Relaxed point defects in ReMg2N3 (C2/m)

Each is one defect in a periodic cell, named by the atoms that it adds and removes. Nearby atoms may have rearranged, and its site needn't be the most stable one. Unless it was free, the lattice is the bulk crystal's, which may come from another functional.

One interstitial H atom (HMg16N24Re8, net moment 1.4 μB), relaxed in r2SCAN with the lattice free:
49
Lattice="3.6833 0.0008 5.0687 10.5869 0.0219 -0.0862 -5.2747 8.8633 0.0308" pbc="T T T"
Re 7.972 3.181 -0.053
N 6.312 2.898 1.046
N 3.655 1.5 1.083
N 8.94 1.555 1.052
N 1.001 2.869 1.112
N 1.007 5.961 1.13
N 6.342 5.966 1.07
N 3.667 7.315 1.091
N 8.846 4.427 1.207
N -1.657 7.308 1.169
N 6.24 8.856 1.219
N 3.557 4.414 1.26
N 0.95 8.852 1.258
H -2.204 8.123 1.469
Mg 7.164 1.493 2.433
Mg 4.576 0.036 2.544
Mg 1.851 1.454 2.492
Mg 4.493 2.935 2.46
Mg 9.795 2.944 2.452
Mg 1.833 4.399 2.491
Mg 7.151 4.428 2.479
Mg -0.824 5.91 2.53
Mg 4.477 5.894 2.48
Mg 1.869 7.362 2.496
Mg 4.495 8.866 2.458
Mg 7.025 7.336 2.577
N 5.417 4.428 3.71
N 2.792 8.862 3.705
N 10.605 1.523 3.835
N 5.319 1.557 3.846
N 0.123 4.428 3.751
N 5.35 7.328 3.837
N -2.497 8.83 3.757
N 2.635 2.88 3.905
N 7.971 2.881 3.851
N 7.987 5.96 3.87
N 0.057 7.301 3.898
N 2.678 5.967 3.96
Mg 6.316 0.051 4.873
Re 8.987 1.222 4.976
Re 6.329 3.166 5.009
Mg 8.962 4.416 4.992
Re 0.976 5.669 5.006
Re 6.32 5.666 5.028
Re 3.768 7.595 5.001
Re 8.985 7.62 4.989
Mg 6.362 8.873 5.015
Re 3.685 1.231 5.056
Mg 3.686 4.418 5.053
